Relaxed structures from a DFT study of interstitial Al in AlN (P63mc)

They can include metastable forms, forms that only their symmetry keeps from distorting, and reference structures, such as a clean host or a free molecule. Many lattices were held, and may come from another functional. Learned potentials proposed many of the starting structures, and made any amorphous part.

A supercell with the defect (81 Al and 80 N atoms, charge -1), relaxed in r2SCAN:
161
Lattice="-12.4285 0 0 6.2142 -5.3817 9.9579 -1.5536 13.4542 0" pbc="T T T"
Al -10.894 4.443 0.012
Al -9.322 7.159 0.013
Al -4.63 9.904 0.013
Al -6.164 12.56 0.012
Al -12.396 1.592 0.079
Al -2.92 12.631 0.07
Al -12.952 12.851 1.033
N -7.81 -0.903 1.882
N -4.698 -0.893 1.905
N -9.377 1.781 1.918
N -6.24 1.774 1.888
N -3.108 1.783 1.903
N -10.885 4.503 1.913
N -7.775 4.482 1.899
N -4.661 4.476 1.898
N -1.563 4.509 1.894
N -9.321 7.18 1.909
N -6.21 7.173 1.904
N -3.109 7.179 1.894
N 0.003 7.208 1.89
N -10.89 9.898 1.875
N -7.775 9.872 1.903
N -4.678 9.87 1.917
N -1.561 9.92 1.904
N -1.636 -0.92 2.03
N -0.03 1.885 2.045
Al -6.223 3.566 2.449
Al -7.803 0.884 2.491
Al -4.671 0.895 2.486
Al -9.335 3.596 2.48
Al -3.092 3.577 2.467
Al -0.023 3.656 2.54
Al -10.88 6.294 2.483
Al -7.766 6.278 2.476
Al -4.657 6.271 2.472
Al -1.543 6.293 2.46
Al -9.343 8.989 2.464
Al -6.225 8.967 2.483
Al -3.111 8.977 2.451
Al -0.005 9.003 2.489
Al -10.938 11.695 2.506
Al -7.805 11.674 2.479
Al -4.734 11.663 2.523
Al -1.556 0.897 2.553
N 1.408 -0.821 2.781
Al -10.921 1.091 2.78
Al -1.748 11.592 2.784
N -6.219 3.557 4.335
N -3.101 8.973 4.338
N -9.271 -1.824 4.447
N -6.226 -1.778 4.373
N -3.157 -1.784 4.417
N -7.786 0.896 4.401
N -4.665 0.895 4.395
N -9.325 3.599 4.378
N -3.079 3.572 4.361
N -0.006 3.638 4.446
N -7.751 6.278 4.39
N -4.644 6.261 4.394
N -1.525 6.281 4.353
N 1.556 6.281 4.374
N -9.334 8.97 4.35
N -6.215 8.962 4.398
N -0.008 8.973 4.393
N -1.556 0.898 4.459
N -0.129 -1.865 4.623
N 1.551 1.04 4.622
Al 1.529 -0.884 4.845
Al -4.656 4.421 4.887
Al -7.758 4.46 4.92
Al -9.33 7.19 4.928
Al -3.06 7.193 4.89
Al -7.797 9.882 4.927
Al -4.638 9.879 4.933
Al -7.772 -0.904 5.012
Al -4.693 -0.9 5.001
Al -6.221 1.777 4.974
Al -3.115 1.792 4.997
Al -1.562 4.508 4.991
Al 1.564 4.503 5.003
Al -6.196 7.168 4.957
Al 0.017 7.176 4.982
Al 1.555 9.867 4.992
Al -1.627 -0.887 5.078
Al -9.287 1.839 5.07
Al -0.042 1.855 5.077
Al -1.567 9.811 5.064
N -6.241 -3.58 6.801
N -3.048 -3.567 6.803
N -7.756 4.428 6.794
N -4.645 4.377 6.751
N -9.325 7.194 6.803
N -3.006 7.211 6.753
N 0.015 -3.621 6.938
N 3.101 -3.596 6.878
N -7.756 -0.902 6.911
N -4.674 -0.918 6.903
N 1.55 -0.894 6.854
N -6.209 1.77 6.875
N -3.112 1.779 6.897
N 3.138 1.806 6.949
N -1.56 4.496 6.893
N 1.578 4.498 6.907
N -6.146 7.14 6.916
N 0.036 7.167 6.884
N -1.581 -0.882 6.957
N -0.025 1.823 6.958
Al -4.459 6.16 7.172
Al -7.832 6.216 7.306
Al -6.198 9.069 7.297
Al 0.01 -1.794 7.446
Al 1.554 0.889 7.447
Al -6.204 3.568 7.431
Al -6.223 -1.829 7.514
Al -3.115 -1.807 7.499
Al 3.091 -1.793 7.45
Al -7.751 0.882 7.5
Al -4.662 0.877 7.482
Al -1.563 0.904 7.518
Al -3.1 3.567 7.481
Al 0.009 3.617 7.501
Al 3.128 3.594 7.502
Al -1.521 6.292 7.48
Al 1.596 6.299 7.509
Al -3.102 8.956 7.463
Al 0.021 8.956 7.496
Al 3.105 8.973 7.454
N -4.359 6.109 8.991
Al -5.953 7.041 9.005
N -4.587 -4.432 9.118
N -7.762 6.192 9.129
N 4.62 -4.46 9.319
N -6.191 3.587 9.336
N -1.56 -4.509 9.359
N 1.557 -4.487 9.385
N -6.208 -1.877 9.408
N -3.106 -1.817 9.397
N 0.002 -1.803 9.37
N 3.103 -1.791 9.367
N -4.658 0.872 9.381
N -1.548 0.894 9.407
N 1.559 0.896 9.369
N 4.682 0.881 9.391
N -3.088 3.555 9.38
N 0.024 3.609 9.394
N 3.134 3.592 9.4
N -1.501 6.289 9.376
N 1.636 6.316 9.407
Al -3.128 -3.635 9.944
Al -0.007 -3.607 9.942
Al 1.555 -0.901 9.944
Al 3.119 1.786 9.946
Al -4.645 4.513 9.921
Al 4.702 4.519 9.934
Al -3.113 7.145 9.929
Al 3.113 -3.589 9.951
Al -1.553 -0.911 9.951
Al 4.681 -0.937 9.954
Al -6.199 1.798 9.952
Al 0.013 1.802 9.953
Al -1.544 4.493 9.956
